Relaxed structures: K3VO8

In K3VO8, one V atom in 4 was replaced by Ti, Ta or W. All runs used one cell of 48 atoms, in which the atoms and the lattice relaxed.

K3VO8 (I-42m), relaxed in r2SCAN:
{"group": "I-42m", "cell": {"a": 6.703, "c": 7.592}, "sites": [["K", "2a", 0, 0, 0], ["K", "4d", 0, 0.5, 0.25], ["O", "8i", 0.135, 0.135, 0.6838], ["O", "8i", 0.2043, 0.2043, 0.5134], ["V", "2b", 0, 0, 0.5]]}

K3VO8 (I-42m), relaxed in PBEsol:
{"group": "I-42m", "cell": {"a": 6.681, "c": 7.611}, "sites": [["K", "2a", 0, 0, 0], ["K", "4d", 0, 0.5, 0.25], ["O", "8i", 0.1357, 0.1357, 0.6838], ["O", "8i", 0.2043, 0.2043, 0.5141], ["V", "2b", 0, 0, 0.5]]}

K3VO8 (I-42m), relaxed in r2SCAN+rVV10:
{"group": "I-42m", "cell": {"a": 6.658, "c": 7.487}, "sites": [["K", "2a", 0, 0, 0], ["K", "4d", 0, 0.5, 0.25], ["O", "8i", 0.1356, 0.1356, 0.6861], ["O", "8i", 0.2056, 0.2056, 0.5134], ["V", "2b", 0, 0, 0.5]]}

Ti substituting for V in K3VO8 (I-42m), 1 in 4, spin-polarized, relaxed in r2SCAN:
{"group": "I-4m2", "cell": {"a": 9.51, "c": 15.222}, "sites": [["K", "4e", 0, 0, 0.251], ["K", "4f", 0, 0.5, 0.0005], ["K", "16j", 0.2483, 0.2486, 0.126], ["O", "8i", 0, 0.1345, 0.9083], ["O", "8i", 0, 0.1419, 0.4075], ["O", "8i", 0, 0.2036, 0.9932], ["O", "8i", 0, 0.2128, 0.4908], ["O", "8i", 0, 0.2961, 0.2432], ["O", "8i", 0, 0.2962, 0.7435], ["O", "8i", 0, 0.3651, 0.6584], ["O", "8i", 0, 0.3655, 0.1583], ["Ti", "2b", 0, 0, 0.5], ["V", "2a", 0, 0, 0], ["V", "2c", 0, 0.5, 0.25], ["V", "2d", 0, 0.5, 0.75]]}

Ti substituting for V in K3VO8 (I-42m), 1 in 4, spin-polarized, relaxed in PBEsol:
{"group": "I-4m2", "cell": {"a": 9.477, "c": 15.264}, "sites": [["K", "4e", 0, 0, 0.2517], ["K", "4f", 0, 0.5, 0.0008], ["K", "16j", 0.2487, 0.2492, 0.1255], ["O", "8i", 0, 0.1353, 0.9084], ["O", "8i", 0, 0.1421, 0.4076], ["O", "8i", 0, 0.2036, 0.993], ["O", "8i", 0, 0.2132, 0.4905], ["O", "8i", 0, 0.296, 0.243], ["O", "8i", 0, 0.2962, 0.7431], ["O", "8i", 0, 0.3643, 0.6585], ["O", "8i", 0, 0.3646, 0.1584], ["Ti", "2b", 0, 0, 0.5], ["V", "2a", 0, 0, 0], ["V", "2c", 0, 0.5, 0.25], ["V", "2d", 0, 0.5, 0.75]]}

Ti substituting for V in K3VO8 (I-42m), 1 in 4, spin-polarized, relaxed in r2SCAN+rVV10:
{"group": "I-4m2", "cell": {"a": 9.454, "c": 15.0}, "sites": [["K", "4e", 0, 0, 0.2513], ["K", "4f", 0, 0.5, 0.0005], ["K", "16j", 0.2484, 0.2486, 0.126], ["O", "8i", 0, 0.135, 0.9071], ["O", "8i", 0, 0.1426, 0.4063], ["O", "8i", 0, 0.2047, 0.9932], ["O", "8i", 0, 0.2137, 0.4909], ["O", "8i", 0, 0.2949, 0.2431], ["O", "8i", 0, 0.295, 0.7435], ["O", "8i", 0, 0.3646, 0.6572], ["O", "8i", 0, 0.3651, 0.1571], ["Ti", "2b", 0, 0, 0.5], ["V", "2a", 0, 0, 0], ["V", "2c", 0, 0.5, 0.25], ["V", "2d", 0, 0.5, 0.75]]}

Ta substituting for V in K3VO8 (I-42m), 1 in 4, relaxed in r2SCAN:
{"group": "I-4m2", "cell": {"a": 9.521, "c": 15.276}, "sites": [["K", "4e", 0, 0, 0.2477], ["K", "4f", 0, 0.5, 0.0003], ["K", "16j", 0.2473, 0.2485, 0.1264], ["O", "8i", 0, 0.1345, 0.9086], ["O", "8i", 0, 0.1414, 0.4034], ["O", "8i", 0, 0.2033, 0.9933], ["O", "8i", 0, 0.2148, 0.4898], ["O", "8i", 0, 0.2962, 0.2428], ["O", "8i", 0, 0.2965, 0.7436], ["O", "8i", 0, 0.3648, 0.6587], ["O", "8i", 0, 0.3662, 0.1584], ["Ta", "2b", 0, 0, 0.5], ["V", "2a", 0, 0, 0], ["V", "2c", 0, 0.5, 0.25], ["V", "2d", 0, 0.5, 0.75]]}

Ta substituting for V in K3VO8 (I-42m), 1 in 4, relaxed in PBEsol:
{"group": "I-4m2", "cell": {"a": 9.49, "c": 15.319}, "sites": [["K", "4e", 0, 0, 0.2475], ["K", "4f", 0, 0.5, 0.0005], ["K", "16j", 0.2474, 0.2485, 0.1263], ["O", "8i", 0, 0.1352, 0.9086], ["O", "8i", 0, 0.142, 0.4036], ["O", "8i", 0, 0.2033, 0.993], ["O", "8i", 0, 0.2153, 0.4894], ["O", "8i", 0, 0.2962, 0.2426], ["O", "8i", 0, 0.2965, 0.7433], ["O", "8i", 0, 0.364, 0.6587], ["O", "8i", 0, 0.3654, 0.1585], ["Ta", "2b", 0, 0, 0.5], ["V", "2a", 0, 0, 0], ["V", "2c", 0, 0.5, 0.25], ["V", "2d", 0, 0.5, 0.75]]}

Ta substituting for V in K3VO8 (I-42m), 1 in 4, relaxed in r2SCAN+rVV10:
{"group": "I-4m2", "cell": {"a": 9.461, "c": 15.057}, "sites": [["K", "4e", 0, 0, 0.2477], ["K", "4f", 0, 0.5, 0.0005], ["K", "16j", 0.2474, 0.2484, 0.1264], ["O", "8i", 0, 0.135, 0.9074], ["O", "8i", 0, 0.1421, 0.4022], ["O", "8i", 0, 0.2046, 0.9933], ["O", "8i", 0, 0.216, 0.4899], ["O", "8i", 0, 0.2949, 0.2427], ["O", "8i", 0, 0.2953, 0.7436], ["O", "8i", 0, 0.3642, 0.6575], ["O", "8i", 0, 0.3657, 0.1571], ["Ta", "2b", 0, 0, 0.5], ["V", "2a", 0, 0, 0], ["V", "2c", 0, 0.5, 0.25], ["V", "2d", 0, 0.5, 0.75]]}

W substituting for V in K3VO8 (I-42m), 1 in 4, spin-polarized, relaxed in r2SCAN:
{"group": "I-4m2", "cell": {"a": 9.509, "c": 15.289}, "sites": [["K", "4e", 0, 0, 0.2436], ["K", "4f", 0, 0.5, 0.5008], ["K", "16j", 0.2438, 0.2462, 0.8661], ["O", "8i", 0, 0.1348, 0.9088], ["O", "8i", 0, 0.1386, 0.4062], ["O", "8i", 0, 0.2039, 0.9934], ["O", "8i", 0, 0.2088, 0.4928], ["O", "8i", 0, 0.2911, 0.7415], ["O", "8i", 0, 0.2928, 0.242], ["O", "8i", 0, 0.3644, 0.6579], ["O", "8i", 0, 0.3657, 0.1582], ["V", "2a", 0, 0, 0], ["V", "2c", 0, 0.5, 0.25], ["V", "2d", 0, 0.5, 0.75], ["W", "2b", 0, 0, 0.5]]}

W substituting for V in K3VO8 (I-42m), 1 in 4, spin-polarized, relaxed in PBEsol:
{"group": "I-4m2", "cell": {"a": 9.479, "c": 15.315}, "sites": [["K", "4e", 0, 0, 0.2426], ["K", "4f", 0, 0.5, 0.5004], ["K", "16j", 0.2441, 0.2454, 0.8684], ["O", "8i", 0, 0.1353, 0.9086], ["O", "8i", 0, 0.1394, 0.4059], ["O", "8i", 0, 0.2053, 0.9925], ["O", "8i", 0, 0.2103, 0.4918], ["O", "8i", 0, 0.2932, 0.7422], ["O", "8i", 0, 0.2933, 0.2418], ["O", "8i", 0, 0.3641, 0.6584], ["O", "8i", 0, 0.3655, 0.1584], ["V", "2a", 0, 0, 0], ["V", "2c", 0, 0.5, 0.25], ["V", "2d", 0, 0.5, 0.75], ["W", "2b", 0, 0, 0.5]]}

W substituting for V in K3VO8 (I-42m), 1 in 4, spin-polarized, relaxed in r2SCAN+rVV10:
{"group": "I-4m2", "cell": {"a": 9.449, "c": 15.054}, "sites": [["K", "4e", 0, 0, 0.2445], ["K", "4f", 0, 0.5, 0.5008], ["K", "16j", 0.2442, 0.2463, 0.867], ["O", "8i", 0, 0.1353, 0.9076], ["O", "8i", 0, 0.1392, 0.4047], ["O", "8i", 0, 0.2053, 0.9934], ["O", "8i", 0, 0.2102, 0.4927], ["O", "8i", 0, 0.2901, 0.7415], ["O", "8i", 0, 0.2919, 0.242], ["O", "8i", 0, 0.3638, 0.6566], ["O", "8i", 0, 0.3651, 0.157], ["V", "2a", 0, 0, 0], ["V", "2c", 0, 0.5, 0.25], ["V", "2d", 0, 0.5, 0.75], ["W", "2b", 0, 0, 0.5]]}
